Relaxed structures from a DFT study of these cases:
- a 2-atom In cluster on α-cristobalite SiO2(101) with 4.9 single silanols per nm²
- a single In adatom on α-cristobalite SiO2(101) with 4.9 single silanols per nm²
- a 3-atom In cluster on α-cristobalite SiO2(101) with 4.9 single silanols per nm²
- a 4-atom In cluster on α-cristobalite SiO2(101) with 4.9 single silanols per nm²
- a 5-atom In cluster on α-cristobalite SiO2(101) with 4.9 single silanols per nm²
- a 6-atom In cluster on α-cristobalite SiO2(101) with 4.9 single silanols per nm²

They can include metastable forms and reference structures, such as a clean host or a free molecule. Learned potentials proposed many of the starting structures, and made any amorphous part.

A slab (H16In5O64Si32, net moment 1 μB), relaxed in r2SCAN+rVV10 with the first 40 atoms held:
117
Lattice="12.8567 0 0 -2.0524 12.6918 0 0 0 26.8" pbc="T T F"
H 7.08 2.814 2
H 3.353 5.987 2
H -0.375 9.16 2
H 8.755 12.333 2
H 1.73 0.184 2.474
H 10.859 3.357 2.474
H 7.132 6.53 2.474
H 3.405 9.703 2.474
O 5.86 1.102 3.332
O 2.133 4.275 3.332
O 11.262 7.448 3.332
O 7.535 10.621 3.332
Si 6.589 2.542 3.355
Si 2.862 5.715 3.355
Si -0.866 8.888 3.355
Si 8.264 12.061 3.355
Si 2.254 0.294 3.843
O 9.267 0.518 3.774
Si 11.383 3.467 3.843
O 5.539 3.691 3.774
Si 7.656 6.64 3.843
O 1.812 6.864 3.774
Si 3.929 9.813 3.843
O 10.941 10.037 3.774
O 0 2.816 3.898
O 9.129 5.989 3.898
O 5.402 9.162 3.898
O 1.675 12.335 3.898
Si 5.232 0.017 4.345
O 2.383 1.84 4.29
Si 1.505 3.19 4.345
O 11.512 5.013 4.29
Si 10.634 6.363 4.345
O 7.785 8.186 4.29
Si 6.907 9.536 4.345
O 4.058 11.359 4.29
O 7.806 2.578 4.414
O 4.078 5.75 4.414
O 0.351 8.923 4.414
O 9.48 12.096 4.414
Si 5.377 4.893 4.847
Si 9.101 1.717 4.852
O 10.408 2.669 4.867
O 6.682 5.844 4.867
Si 1.649 8.066 4.853
O 2.955 9.017 4.866
Si 10.779 11.24 4.855
O -0.773 12.194 4.864
O 5.279 0.662 5.82
O 1.556 3.805 5.836
O 10.641 6.978 5.84
O 6.947 10.177 5.822
O 8.869 1.137 6.34
O 5.16 4.319 6.342
O 1.441 7.505 6.356
O 10.59 10.696 6.364
O 5.556 8.476 7.243
O 1.823 11.632 7.21
Si 4.633 0.369 7.262
O 0.079 2.154 7.253
Si 0.906 3.544 7.284
O 9.267 5.314 7.341
Si 10.026 6.744 7.315
Si 6.314 9.908 7.278
O 3.579 1.549 7.601
O -0.091 4.767 7.62
O 5.268 11.09 7.621
O 9.018 7.948 7.677
Si 9.384 1.306 7.864
Si 5.69 4.507 7.857
Si 1.974 7.686 7.875
Si 11.095 10.883 7.893
O 10.858 0.658 8.009
O 7.152 3.856 8.032
O 3.447 7.052 8.033
O -0.28 10.276 8.074
Si 12.369 1.105 8.347
O 9.529 2.863 8.271
O 5.804 6.056 8.285
O 2.087 9.241 8.301
O -1.662 12.443 8.329
O 5.788 0.402 8.39
O 2.061 3.511 8.419
Si 8.678 4.234 8.4
O 11.229 6.76 8.402
Si 4.982 7.448 8.356
O 7.481 9.938 8.391
Si 1.263 10.628 8.36
Si 3.405 2.678 8.744
O 8.37 0.515 8.843
O 4.66 3.699 8.821
Si -0.315 5.894 8.756
Si 8.804 9.098 8.81
Si 5.042 12.213 8.77
O 0.957 6.889 8.856
O 10.08 10.088 8.855
O 12.505 1.905 9.766
O 5.21 8.209 9.777
O 1.434 11.37 9.804
O 8.704 4.82 9.909
H 3.208 1.005 10.225
O 3.337 1.964 10.212
H -0.396 4.191 10.203
O -0.595 5.139 10.183
O 4.7 11.496 10.187
H 9.538 5.109 10.293
O 8.637 8.473 10.289
H 5.053 10.609 10.327
H 2.282 11.244 10.252
H 7.788 8.072 10.498
H 12.373 1.433 10.593
H 4.793 7.789 10.561
In 5.573 3.061 11.621
In 2.069 7.737 11.887
In 3.93 5.603 12.021
In 2.091 3.588 12.779
In 0.14 5.73 12.765

A slab (H16In5O64Si32, net moment 1 μB), relaxed in r2SCAN+rVV10 with the first 40 atoms held:
117
Lattice="12.8567 0 0 -2.0524 12.6918 0 0 0 26.8" pbc="T T F"
H 7.08 2.814 2
H 3.353 5.987 2
H -0.375 9.16 2
H 8.755 12.333 2
H 1.73 0.184 2.474
H 10.859 3.357 2.474
H 7.132 6.53 2.474
H 3.405 9.703 2.474
O 5.86 1.102 3.332
O 2.133 4.275 3.332
O 11.262 7.448 3.332
O 7.535 10.621 3.332
Si 6.589 2.542 3.355
Si 2.862 5.715 3.355
Si -0.866 8.888 3.355
Si 8.264 12.061 3.355
Si 2.254 0.294 3.843
O 9.267 0.518 3.774
Si 11.383 3.467 3.843
O 5.539 3.691 3.774
Si 7.656 6.64 3.843
O 1.812 6.864 3.774
Si 3.929 9.813 3.843
O 10.941 10.037 3.774
O 0 2.816 3.898
O 9.129 5.989 3.898
O 5.402 9.162 3.898
O 1.675 12.335 3.898
Si 5.232 0.017 4.345
O 2.383 1.84 4.29
Si 1.505 3.19 4.345
O 11.512 5.013 4.29
Si 10.634 6.363 4.345
O 7.785 8.186 4.29
Si 6.907 9.536 4.345
O 4.058 11.359 4.29
O 7.806 2.578 4.414
O 4.078 5.75 4.414
O 0.351 8.923 4.414
O 9.48 12.096 4.414
Si 1.653 8.067 4.847
Si 9.109 1.72 4.856
O 10.409 2.678 4.866
Si 5.374 4.893 4.851
O 6.682 5.843 4.866
O 2.953 9.024 4.864
Si 10.776 11.234 4.85
O -0.777 12.191 4.867
O 5.242 0.644 5.837
O 1.498 3.827 5.829
O 10.675 6.988 5.833
O 6.961 10.188 5.816
O 5.137 4.335 6.347
O 1.479 7.485 6.343
O 10.549 10.628 6.329
O 8.954 1.155 6.366
O 5.533 8.485 7.203
Si 4.59 0.418 7.296
O 0.086 2.178 7.315
Si 0.866 3.599 7.292
O 9.228 5.328 7.258
Si 10.019 6.739 7.283
Si 6.297 9.912 7.252
O 1.718 11.717 7.293
O 8.999 7.948 7.608
O 5.252 11.101 7.577
O 3.614 1.65 7.658
O -0.148 4.804 7.655
Si 11.067 10.819 7.85
Si 9.413 1.358 7.909
Si 5.678 4.525 7.86
Si 1.99 7.728 7.86
O 7.136 3.853 7.995
O -0.324 10.173 8.024
O 3.455 7.099 8.1
O 10.885 0.758 8.201
O 2.111 9.296 8.219
O -1.648 12.392 8.193
O 9.498 2.916 8.322
O 5.835 6.083 8.264
O 5.768 0.386 8.411
Si 12.449 1.074 8.395
O 2.051 3.628 8.386
Si 8.649 4.294 8.364
O 11.172 6.753 8.421
Si 5.003 7.464 8.351
O 7.444 9.936 8.392
Si 1.189 10.618 8.367
Si 5.048 12.22 8.726
O 8.361 0.532 8.822
Si 3.37 2.789 8.788
Si -0.323 5.961 8.778
O 0.94 6.97 8.825
Si 8.762 9.066 8.758
O 10.03 10.069 8.839
O 4.652 3.773 8.861
O 8.78 5.075 9.783
O 5.205 8.191 9.8
O -0.092 1.64 9.908
O 1.221 11.208 9.872
H 0.853 1.661 10.138
O 2.984 2.139 10.224
H 6.088 8.124 10.19
O 8.413 8.339 10.17
H 4.949 10.497 10.176
O 4.8 11.454 10.153
O -0.47 5.296 10.261
H 8.775 7.455 10.309
H 2.062 11.417 10.292
H 8.626 4.529 10.579
H 3.689 1.846 10.826
H 0.259 5.48 10.862
In 6.337 2.639 11.747
In 9.069 2.082 11.918
In 11.916 2.935 12.017
In 4.106 12.545 12.586
In 6.961 12.049 12.762

A slab (H16In5O64Si32, net moment 1 μB), relaxed in r2SCAN+rVV10 with the first 40 atoms held:
117
Lattice="12.8567 0 0 -2.0524 12.6918 0 0 0 26.8" pbc="T T F"
H 7.08 2.814 2
H 3.353 5.987 2
H -0.375 9.16 2
H 8.755 12.333 2
H 1.73 0.184 2.474
H 10.859 3.357 2.474
H 7.132 6.53 2.474
H 3.405 9.703 2.474
O 5.86 1.102 3.332
O 2.133 4.275 3.332
O 11.262 7.448 3.332
O 7.535 10.621 3.332
Si 6.589 2.542 3.355
Si 2.862 5.715 3.355
Si -0.866 8.888 3.355
Si 8.264 12.061 3.355
Si 2.254 0.294 3.843
O 9.267 0.518 3.774
Si 11.383 3.467 3.843
O 5.539 3.691 3.774
Si 7.656 6.64 3.843
O 1.812 6.864 3.774
Si 3.929 9.813 3.843
O 10.941 10.037 3.774
O 0 2.816 3.898
O 9.129 5.989 3.898
O 5.402 9.162 3.898
O 1.675 12.335 3.898
Si 5.232 0.017 4.345
O 2.383 1.84 4.29
Si 1.505 3.19 4.345
O 11.512 5.013 4.29
Si 10.634 6.363 4.345
O 7.785 8.186 4.29
Si 6.907 9.536 4.345
O 4.058 11.359 4.29
O 7.806 2.578 4.414
O 4.078 5.75 4.414
O 0.351 8.923 4.414
O 9.48 12.096 4.414
Si 10.777 11.241 4.848
Si 9.105 1.72 4.851
O 10.408 2.677 4.863
Si 5.373 4.889 4.852
O 6.679 5.843 4.866
Si 1.652 8.068 4.854
O 2.956 9.019 4.866
O -0.772 12.189 4.866
O 5.275 0.65 5.826
O 1.576 3.838 5.815
O 10.645 6.973 5.846
O 6.919 10.149 5.839
O 8.927 1.145 6.347
O 5.139 4.297 6.335
O 10.541 10.684 6.344
O 1.464 7.524 6.369
O 0.122 2.128 7.175
Si 0.902 3.544 7.239
O 1.815 11.649 7.24
Si 4.637 0.384 7.281
O 9.181 5.34 7.298
Si 9.996 6.734 7.305
O 5.499 8.489 7.307
Si 6.282 9.909 7.302
O -0.139 4.743 7.548
O 3.588 1.57 7.609
O 9.034 7.968 7.685
O 5.277 11.119 7.657
Si 9.424 1.356 7.874
Si 5.653 4.467 7.86
Si 1.948 7.707 7.904
Si 11.086 10.876 7.854
O 7.121 3.822 8.016
O -0.307 10.214 7.978
O 10.904 0.745 8.09
O 3.413 7.084 8.143
O 5.784 6.03 8.245
Si 12.447 1.118 8.334
O 9.543 2.923 8.256
O -1.621 12.434 8.265
O 5.796 0.42 8.403
O 2.036 3.561 8.388
Si 8.631 4.253 8.376
O 11.176 6.683 8.426
Si 4.973 7.415 8.405
O 2.025 9.25 8.374
O 7.454 9.919 8.416
Si 1.206 10.649 8.358
Si -0.338 5.84 8.711
O 8.392 0.574 8.829
Si 3.355 2.688 8.76
O 4.621 3.691 8.836
O 0.908 6.866 8.835
Si 8.796 9.114 8.811
O 10.065 10.117 8.849
Si 5.066 12.264 8.794
O -0.201 1.872 9.773
O 1.315 11.473 9.753
O 8.644 4.865 9.875
O 5.16 8.011 9.907
H -0.47 4.069 10.096
O -0.491 5.039 10.136
H 0.684 1.792 10.159
O 3 1.956 10.168
H 3.348 1.062 10.288
H 9.473 5.046 10.328
H 6.033 7.917 10.307
O 8.491 8.488 10.274
O 4.798 11.624 10.251
H 5.292 10.845 10.518
H 1.225 10.956 10.576
H 9.23 8.158 10.805
In 2.342 5.648 11.524
In -0.655 8.831 11.553
In 2.126 8.913 12.309
In 11.817 6.142 12.578
In 1.439 6.733 14.051

A slab (H16In5O64Si32, net moment 1 μB), relaxed in r2SCAN+rVV10 with the first 40 atoms held:
117
Lattice="12.8567 0 0 -2.0524 12.6918 0 0 0 26.8" pbc="T T F"
H 7.08 2.814 2
H 3.353 5.987 2
H -0.375 9.16 2
H 8.755 12.333 2
H 1.73 0.184 2.474
H 10.859 3.357 2.474
H 7.132 6.53 2.474
H 3.405 9.703 2.474
O 5.86 1.102 3.332
O 2.133 4.275 3.332
O 11.262 7.448 3.332
O 7.535 10.621 3.332
Si 6.589 2.542 3.355
Si 2.862 5.715 3.355
Si -0.866 8.888 3.355
Si 8.264 12.061 3.355
Si 2.254 0.294 3.843
O 9.267 0.518 3.774
Si 11.383 3.467 3.843
O 5.539 3.691 3.774
Si 7.656 6.64 3.843
O 1.812 6.864 3.774
Si 3.929 9.813 3.843
O 10.941 10.037 3.774
O 0 2.816 3.898
O 9.129 5.989 3.898
O 5.402 9.162 3.898
O 1.675 12.335 3.898
Si 5.232 0.017 4.345
O 2.383 1.84 4.29
Si 1.505 3.19 4.345
O 11.512 5.013 4.29
Si 10.634 6.363 4.345
O 7.785 8.186 4.29
Si 6.907 9.536 4.345
O 4.058 11.359 4.29
O 7.806 2.578 4.414
O 4.078 5.75 4.414
O 0.351 8.923 4.414
O 9.48 12.096 4.414
Si 5.377 4.895 4.845
Si 1.652 8.065 4.849
Si 9.1 1.719 4.852
O 10.41 2.667 4.869
O 6.683 5.845 4.865
O 2.952 9.024 4.864
Si 10.779 11.238 4.859
O -0.774 12.193 4.865
O 5.24 0.643 5.837
O 1.518 3.801 5.839
O 10.672 6.982 5.834
O 6.981 10.187 5.813
O 8.85 1.153 6.345
O 5.156 4.337 6.341
O 1.472 7.479 6.342
O 10.599 10.684 6.369
O 5.522 8.478 7.163
Si 6.299 9.897 7.235
Si 4.594 0.409 7.295
O 0.087 2.157 7.315
Si 0.882 3.57 7.303
O 9.299 5.29 7.294
Si 10.057 6.722 7.303
O 1.712 11.708 7.279
O 5.253 11.089 7.54
O -0.122 4.783 7.647
O 9.012 7.913 7.632
O 3.613 1.63 7.67
Si 5.71 4.538 7.847
Si 9.369 1.306 7.869
Si 1.978 7.695 7.865
Si 11.053 10.863 7.916
O 10.839 0.655 7.993
O 7.165 3.866 7.985
O 3.458 7.09 8.081
O 2.093 9.272 8.213
O -0.326 10.254 8.162
O 9.495 2.848 8.329
O 5.856 6.098 8.251
Si 5.003 7.466 8.324
O -1.703 12.421 8.348
O 5.769 0.356 8.409
Si 12.345 1.098 8.379
O 2.06 3.58 8.408
Si 8.688 4.253 8.379
O 11.225 6.767 8.417
O 7.433 9.902 8.384
Si 1.223 10.617 8.372
Si 5.038 12.174 8.719
O 8.356 0.482 8.838
Si 3.41 2.788 8.786
O 4.673 3.793 8.834
Si -0.305 5.912 8.805
O 0.946 6.941 8.838
Si 8.753 9.041 8.766
O 10.011 10.055 8.85
O 12.436 1.851 9.821
O 8.832 5 9.812
O 5.204 8.218 9.763
O 1.464 11.225 9.882
H 4.931 10.38 10.057
O 4.762 11.336 10.103
H 6.081 8.134 10.165
O 8.389 8.334 10.184
H 2.381 11.213 10.196
O 3.239 2.129 10.269
H -0.613 4.296 10.314
O -0.436 5.241 10.264
H 8.801 7.483 10.376
H 12.136 1.378 10.605
H 8.566 4.482 10.596
H 3.984 2.297 10.891
In 2.408 0.108 11.703
In 8.906 1.615 11.949
In 6.448 3.059 11.902
In 5.343 0.558 12.651
In 5.729 11.731 12.746

A slab (H16In5O64Si32, net moment 1 μB), relaxed in r2SCAN+rVV10 with the first 40 atoms held:
117
Lattice="12.8567 0 0 -2.0524 12.6918 0 0 0 26.8" pbc="T T F"
H 7.08 2.814 2
H 3.353 5.987 2
H -0.375 9.16 2
H 8.755 12.333 2
H 1.73 0.184 2.474
H 10.859 3.357 2.474
H 7.132 6.53 2.474
H 3.405 9.703 2.474
O 5.86 1.102 3.332
O 2.133 4.275 3.332
O 11.262 7.448 3.332
O 7.535 10.621 3.332
Si 6.589 2.542 3.355
Si 2.862 5.715 3.355
Si -0.866 8.888 3.355
Si 8.264 12.061 3.355
Si 2.254 0.294 3.843
O 9.267 0.518 3.774
Si 11.383 3.467 3.843
O 5.539 3.691 3.774
Si 7.656 6.64 3.843
O 1.812 6.864 3.774
Si 3.929 9.813 3.843
O 10.941 10.037 3.774
O 0 2.816 3.898
O 9.129 5.989 3.898
O 5.402 9.162 3.898
O 1.675 12.335 3.898
Si 5.232 0.017 4.345
O 2.383 1.84 4.29
Si 1.505 3.19 4.345
O 11.512 5.013 4.29
Si 10.634 6.363 4.345
O 7.785 8.186 4.29
Si 6.907 9.536 4.345
O 4.058 11.359 4.29
O 7.806 2.578 4.414
O 4.078 5.75 4.414
O 0.351 8.923 4.414
O 9.48 12.096 4.414
Si 9.107 1.72 4.848
Si 10.775 11.236 4.849
O 10.408 2.675 4.866
Si 5.379 4.891 4.852
O 6.678 5.851 4.864
Si 1.653 8.064 4.854
O 2.951 9.027 4.865
O -0.773 12.187 4.867
O 5.221 0.632 5.845
O 1.511 3.836 5.822
O 10.665 7.027 5.812
O 6.934 10.198 5.817
O 8.919 1.135 6.341
O 5.211 4.296 6.345
O 10.541 10.643 6.332
O 1.508 7.476 6.355
O 9.244 5.353 7.233
O 5.475 8.562 7.242
Si 4.61 0.47 7.33
O 0.177 2.165 7.337
Si 0.891 3.615 7.295
Si 10.016 6.773 7.262
Si 6.282 9.964 7.265
O 1.747 11.765 7.417
O -0.16 4.801 7.621
O 8.983 7.968 7.607
O 5.279 11.176 7.63
O 3.637 1.704 7.687
Si 9.475 1.357 7.848
Si 11.082 10.832 7.845
Si 5.739 4.542 7.859
Si 1.986 7.702 7.887
O 10.932 0.704 8.035
O -0.312 10.159 7.981
O 7.203 3.91 8.095
O 9.605 2.923 8.203
O 5.874 6.123 8.159
O 3.459 7.101 8.176
O 2.091 9.274 8.244
O -1.604 12.388 8.222
O 5.822 0.492 8.41
Si 12.465 1.07 8.395
O 2.091 3.716 8.372
Si 8.751 4.284 8.354
O 11.187 6.808 8.372
Si 5.016 7.471 8.354
O 7.447 9.969 8.387
Si 1.187 10.604 8.387
Si 8.764 9.098 8.745
Si 5.096 12.332 8.745
O 8.432 0.606 8.834
Si 3.396 2.867 8.8
Si -0.356 5.937 8.762
O 0.93 6.926 8.837
O 10.052 10.069 8.84
O 4.695 3.831 8.863
O 8.968 4.931 9.83
O 5.327 8.095 9.839
O 12.549 1.625 9.908
O 1.27 11.178 9.916
H 6.274 8.16 10.053
H 9.847 4.817 10.216
O -0.652 5.205 10.176
O 8.365 8.401 10.164
O 4.805 11.662 10.215
H 0.551 1.871 10.269
O 3.011 2.268 10.253
H 8.827 7.599 10.43
H 5.223 10.825 10.45
H 1.069 10.518 10.611
H 3.684 1.807 10.782
H -0.225 5.569 10.975
In 2.897 12.34 11.788
In 2.436 5.813 12.116
In 0.625 8.036 12.123
In 4.891 7.289 12.559
In 3.033 9.459 12.558

A slab (H16In5O64Si32, net moment 1 μB), relaxed in r2SCAN+rVV10 with the first 40 atoms held:
117
Lattice="12.8567 0 0 -2.0524 12.6918 0 0 0 26.8" pbc="T T F"
H 7.08 2.814 2
H 3.353 5.987 2
H -0.375 9.16 2
H 8.755 12.333 2
H 1.73 0.184 2.474
H 10.859 3.357 2.474
H 7.132 6.53 2.474
H 3.405 9.703 2.474
O 5.86 1.102 3.332
O 2.133 4.275 3.332
O 11.262 7.448 3.332
O 7.535 10.621 3.332
Si 6.589 2.542 3.355
Si 2.862 5.715 3.355
Si -0.866 8.888 3.355
Si 8.264 12.061 3.355
Si 2.254 0.294 3.843
O 9.267 0.518 3.774
Si 11.383 3.467 3.843
O 5.539 3.691 3.774
Si 7.656 6.64 3.843
O 1.812 6.864 3.774
Si 3.929 9.813 3.843
O 10.941 10.037 3.774
O 0 2.816 3.898
O 9.129 5.989 3.898
O 5.402 9.162 3.898
O 1.675 12.335 3.898
Si 5.232 0.017 4.345
O 2.383 1.84 4.29
Si 1.505 3.19 4.345
O 11.512 5.013 4.29
Si 10.634 6.363 4.345
O 7.785 8.186 4.29
Si 6.907 9.536 4.345
O 4.058 11.359 4.29
O 7.806 2.578 4.414
O 4.078 5.75 4.414
O 0.351 8.923 4.414
O 9.48 12.096 4.414
Si 1.651 8.067 4.85
Si 9.105 1.719 4.851
O 10.408 2.676 4.865
Si 5.374 4.889 4.851
O 6.68 5.843 4.867
O 2.955 9.019 4.868
Si 10.778 11.24 4.85
O -0.772 12.191 4.865
O 5.281 0.66 5.822
O 1.569 3.84 5.816
O 10.65 6.974 5.844
O 6.907 10.155 5.837
O 8.922 1.14 6.345
O 5.145 4.299 6.336
O 1.45 7.507 6.355
O 10.567 10.681 6.35
O 0.14 2.127 7.19
Si 0.911 3.547 7.25
O 1.831 11.647 7.229
Si 4.648 0.385 7.275
O 9.199 5.355 7.316
Si 10.022 6.747 7.314
O 5.546 8.481 7.338
Si 6.299 9.917 7.314
O 3.597 1.564 7.615
O -0.133 4.738 7.58
O 9.057 7.978 7.687
O 5.272 11.108 7.679
Si 9.434 1.343 7.868
Si 5.67 4.464 7.858
Si 1.973 7.69 7.874
Si -1.747 10.873 7.863
O 7.138 3.809 8.007
O -0.279 10.217 8.007
O 10.915 0.733 8.066
O 3.434 7.046 8.071
Si 12.454 1.11 8.337
O 9.546 2.908 8.26
O 5.807 6.021 8.261
O 2.072 9.237 8.324
Si 1.247 10.631 8.344
O -1.602 12.433 8.27
O 5.806 0.411 8.397
O 2.059 3.565 8.386
Si 8.652 4.25 8.363
O 11.216 6.711 8.415
Si 4.977 7.4 8.405
O 7.493 9.952 8.4
Si -0.312 5.858 8.726
O 8.411 0.568 8.839
Si 3.371 2.689 8.76
O 4.648 3.68 8.839
O 0.946 6.872 8.836
Si 8.814 9.123 8.814
Si 5.085 12.266 8.809
O 10.096 10.112 8.86
O -0.228 1.851 9.784
O 8.804 4.935 9.827
O 1.437 11.421 9.757
O 5.042 7.976 9.919
H 0.655 1.804 10.176
O 3.019 1.967 10.174
H -0.582 4.147 10.154
O -0.408 5.099 10.177
H 3.374 1.078 10.304
H 5.904 8.169 10.307
O 8.481 8.495 10.267
O 4.951 11.666 10.3
H 4.163 11.161 10.52
H 8.571 4.432 10.61
H 1.221 10.909 10.564
H 9.184 8.051 10.76
In 2.358 5.71 11.473
In -0.64 8.911 11.54
In 2.127 8.91 12.363
In 11.76 6.241 12.558
In 1.403 6.707 14.04

A slab (H16In5O64Si32, net moment 1 μB), relaxed in r2SCAN+rVV10 with the first 40 atoms held:
117
Lattice="12.8567 0 0 -2.0524 12.6918 0 0 0 26.8" pbc="T T F"
H 7.08 2.814 2
H 3.353 5.987 2
H -0.375 9.16 2
H 8.755 12.333 2
H 1.73 0.184 2.474
H 10.859 3.357 2.474
H 7.132 6.53 2.474
H 3.405 9.703 2.474
O 5.86 1.102 3.332
O 2.133 4.275 3.332
O 11.262 7.448 3.332
O 7.535 10.621 3.332
Si 6.589 2.542 3.355
Si 2.862 5.715 3.355
Si -0.866 8.888 3.355
Si 8.264 12.061 3.355
Si 2.254 0.294 3.843
O 9.267 0.518 3.774
Si 11.383 3.467 3.843
O 5.539 3.691 3.774
Si 7.656 6.64 3.843
O 1.812 6.864 3.774
Si 3.929 9.813 3.843
O 10.941 10.037 3.774
O 0 2.816 3.898
O 9.129 5.989 3.898
O 5.402 9.162 3.898
O 1.675 12.335 3.898
Si 5.232 0.017 4.345
O 2.383 1.84 4.29
Si 1.505 3.19 4.345
O 11.512 5.013 4.29
Si 10.634 6.363 4.345
O 7.785 8.186 4.29
Si 6.907 9.536 4.345
O 4.058 11.359 4.29
O 7.806 2.578 4.414
O 4.078 5.75 4.414
O 0.351 8.923 4.414
O 9.48 12.096 4.414
Si 9.105 1.721 4.85
Si 5.376 4.895 4.849
O 10.41 2.672 4.868
O 6.683 5.845 4.865
Si 1.651 8.066 4.851
O 2.954 9.023 4.862
Si 10.776 11.235 4.852
O -0.775 12.189 4.866
O 5.246 0.628 5.846
O 1.496 3.798 5.842
O 10.676 7 5.824
O 6.981 10.188 5.813
O 5.162 4.341 6.349
O 1.478 7.492 6.348
O 10.546 10.65 6.339
O 8.894 1.164 6.355
O 9.283 5.296 7.24
O 5.54 8.468 7.17
Si 6.308 9.889 7.235
Si 4.595 0.393 7.305
Si 0.879 3.571 7.318
Si 10.044 6.729 7.278
O 1.726 11.693 7.298
O 0.101 2.149 7.351
O 5.258 11.079 7.547
O 8.989 7.908 7.614
O 3.642 1.631 7.684
O -0.129 4.781 7.676
Si 9.398 1.335 7.881
Si 5.697 4.533 7.863
Si 1.98 7.709 7.874
Si 11.06 10.819 7.865
O 7.163 3.876 8.011
O -0.329 10.174 8.021
O 10.857 0.692 8.088
O 3.46 7.099 8.089
O 2.097 9.277 8.248
O 9.497 2.879 8.343
O 5.844 6.091 8.275
Si 5.003 7.467 8.334
O -1.673 12.378 8.262
O 5.776 0.334 8.425
Si 12.399 1.058 8.413
O 2.071 3.588 8.406
Si 8.689 4.284 8.353
O 11.201 6.763 8.4
O 7.445 9.913 8.383
Si 1.182 10.604 8.377
Si 5.061 12.176 8.709
O 8.363 0.507 8.829
Si 3.402 2.775 8.813
Si -0.318 5.936 8.809
O 0.952 6.932 8.836
Si 8.76 9.036 8.754
O 10.029 10.031 8.834
O 4.678 3.771 8.853
O 8.876 5.074 9.765
O 5.215 8.231 9.768
O 12.453 1.628 9.932
O 1.202 11.208 9.878
H 6.104 8.156 10.145
H 4.932 10.402 10.091
O 4.906 11.372 10.133
O 8.393 8.314 10.167
H 0.456 1.796 10.334
O 3.097 2.148 10.272
O -0.448 5.329 10.297
H 8.761 7.432 10.308
H 2.03 11.406 10.322
H 11.611 4.842 10.522
H 8.67 4.561 10.574
H 3.829 1.812 10.805
In 7.878 12.07 11.442
In 6.849 2.474 11.524
In 9.627 2.54 12.321
In 4.426 12.474 12.548
In 8.96 0.322 14.017

A slab (H16In5O64Si32, net moment 1 μB), relaxed in PBEsol with the first 40 atoms held:
117
Lattice="12.8567 0 0 -2.0524 12.6918 0 0 0 26.8" pbc="T T F"
H 7.08 2.814 2
H 3.353 5.987 2
H -0.375 9.16 2
H 8.755 12.333 2
H 1.73 0.184 2.474
H 10.859 3.357 2.474
H 7.132 6.53 2.474
H 3.405 9.703 2.474
O 5.86 1.102 3.332
O 2.133 4.275 3.332
O 11.262 7.448 3.332
O 7.535 10.621 3.332
Si 6.589 2.542 3.355
Si 2.862 5.715 3.355
Si -0.866 8.888 3.355
Si 8.264 12.061 3.355
Si 2.254 0.294 3.843
O 9.267 0.518 3.774
Si 11.383 3.467 3.843
O 5.539 3.691 3.774
Si 7.656 6.64 3.843
O 1.812 6.864 3.774
Si 3.929 9.813 3.843
O 10.941 10.037 3.774
O 0 2.816 3.898
O 9.129 5.989 3.898
O 5.402 9.162 3.898
O 1.675 12.335 3.898
Si 5.232 0.017 4.345
O 2.383 1.84 4.29
Si 1.505 3.19 4.345
O 11.512 5.013 4.29
Si 10.634 6.363 4.345
O 7.785 8.186 4.29
Si 6.907 9.536 4.345
O 4.058 11.359 4.29
O 7.806 2.578 4.414
O 4.078 5.75 4.414
O 0.351 8.923 4.414
O 9.48 12.096 4.414
Si 9.102 1.718 4.866
O 10.416 2.666 4.884
Si 5.379 4.896 4.857
O 6.691 5.845 4.881
Si 1.655 8.064 4.862
O 2.958 9.026 4.879
Si 10.781 11.237 4.875
O -0.767 12.193 4.88
O 6.989 10.192 5.818
O 5.235 0.635 5.85
O 1.526 3.783 5.854
O 10.677 6.964 5.851
O 8.841 1.171 6.374
O 5.146 4.359 6.367
O 1.48 7.483 6.366
O 10.603 10.702 6.404
O 5.519 8.472 7.161
Si 6.297 9.896 7.241
Si 4.587 0.407 7.316
O 0.074 2.149 7.35
Si 0.884 3.56 7.323
O 9.295 5.275 7.341
Si 10.064 6.706 7.328
O 1.68 11.715 7.309
O 5.241 11.088 7.543
O -0.12 4.788 7.645
O 9.012 7.907 7.635
O 3.617 1.646 7.694
Si 9.341 1.309 7.914
Si 5.697 4.561 7.882
Si 1.972 7.706 7.901
O 10.816 0.654 8.04
O 7.146 3.865 8.022
Si 11.035 10.871 7.968
O 3.458 7.11 8.15
O -0.342 10.264 8.243
O 5.861 6.118 8.312
O 2.082 9.285 8.258
O 5.757 0.349 8.444
Si 12.319 1.112 8.438
O 9.469 2.845 8.416
Si 8.664 4.261 8.445
Si 5.009 7.495 8.366
O 7.431 9.911 8.399
Si 1.214 10.635 8.432
O -1.731 12.425 8.436
O 2.046 3.576 8.454
O 11.225 6.764 8.457
Si 3.409 2.791 8.832
Si -0.302 5.895 8.833
Si 8.738 9.02 8.784
Si 5.02 12.146 8.754
O 8.338 0.464 8.886
O 4.658 3.822 8.881
O 0.945 6.938 8.878
O 9.997 10.04 8.901
O 5.25 8.289 9.79
O 12.401 1.894 9.875
O 8.78 5.028 9.88
O 1.494 11.243 9.943
H 6.171 8.227 10.131
H 4.907 10.314 10.06
O 4.718 11.283 10.126
O 8.329 8.28 10.186
H 2.442 11.254 10.207
O 3.247 2.136 10.325
H -0.54 4.219 10.289
O -0.432 5.189 10.283
H 8.659 7.367 10.303
H 12.064 1.433 10.664
H 8.496 4.494 10.668
H 4.014 2.292 10.952
In 2.429 0.12 11.755
In 6.412 3.144 11.957
In 8.879 1.717 12.075
In 5.326 0.64 12.726
In 5.706 11.825 12.826
